Relaxed surfaces of Y3RhNi2As3 (Cmcm)

Miller indices refer to the conventional cell with roughly a = 12.2 Å, b = 7.1 Å, c = 15.4 Å. A slab's termination, or an adsorbate's site, needn't be the most stable one. Unless it was free, the lattice is the bulk crystal's, which may come from another functional.

A (001) slab (24 As, 16 Ni, 8 Rh and 24 Y atoms), relaxed in r2SCAN:
72
Lattice="7.0744 0 0 -0.0023 12.2545 0 0 0 30.8177" pbc="T T F"
Y 0.058 8.185 7.998
Y 3.427 10.222 7.978
Y 0.066 12.228 7.99
Ni 4.771 0.014 9.431
Rh 4.62 4.096 9.444
Ni 4.771 8.157 9.436
As 5.9 2.032 9.547
As 2.465 7.993 9.547
As 2.46 0.172 9.584
Ni 1.134 2.07 9.563
Ni 1.137 6.097 9.567
As 5.908 6.147 9.617
Rh 1.217 10.209 9.583
As 5.806 10.213 9.63
As 2.226 4.083 9.675
Y 0.002 0.091 11.547
Y 3.596 2.146 11.488
Y 6.989 4.062 11.492
Y 3.551 6.056 11.499
Y 0.059 8.11 11.558
Y 3.49 10.178 11.557
As 1.293 2.045 13.448
As 4.803 8.163 13.394
As 1.107 10.297 13.378
As 4.653 12.184 13.389
Rh 5.91 2.041 13.522
Ni 2.371 4.08 13.526
As 4.683 4.17 13.504
As 1.133 6.022 13.453
Ni 5.9 6.13 13.535
Rh 2.344 8.164 13.513
Ni 5.878 10.217 13.486
Ni 2.347 12.25 13.523
Y 7.051 0.031 15.402
Y 3.573 2.048 15.419
Y 7.064 4.05 15.432
Y 3.513 6.158 15.416
Y 0.034 8.175 15.398
Y 3.526 10.178 15.386
Ni 2.363 0.003 17.283
Rh 5.882 2.037 17.305
Ni 2.342 4.09 17.332
Ni 5.886 6.122 17.294
Rh 2.372 8.169 17.296
Ni 5.907 10.207 17.292
As 1.145 10.298 17.314
As 1.267 2.036 17.423
As 4.646 4.17 17.439
As 1.117 6.057 17.428
As 4.829 8.172 17.37
As 4.669 12.15 17.365
Y 3.598 1.983 19.259
Y 7.028 4.051 19.26
Y 3.538 6.218 19.27
Y 0.058 8.274 19.33
Y 3.451 10.19 19.326
Y 0.013 12.183 19.319
As 5.762 10.21 21.143
As 2.372 0.02 21.2
As 2.27 4.085 21.188
Rh 4.756 4.082 21.235
As 5.996 6.299 21.233
As 6.003 1.866 21.27
As 2.362 8.159 21.271
Ni 4.67 8.197 21.255
Ni 4.673 12.224 21.251
Ni 1.235 2.029 21.382
Ni 1.233 6.141 21.387
Rh 1.082 10.224 21.374
Y 3.596 2.058 22.82
Y 6.965 4.094 22.839
Y 3.604 6.1 22.828
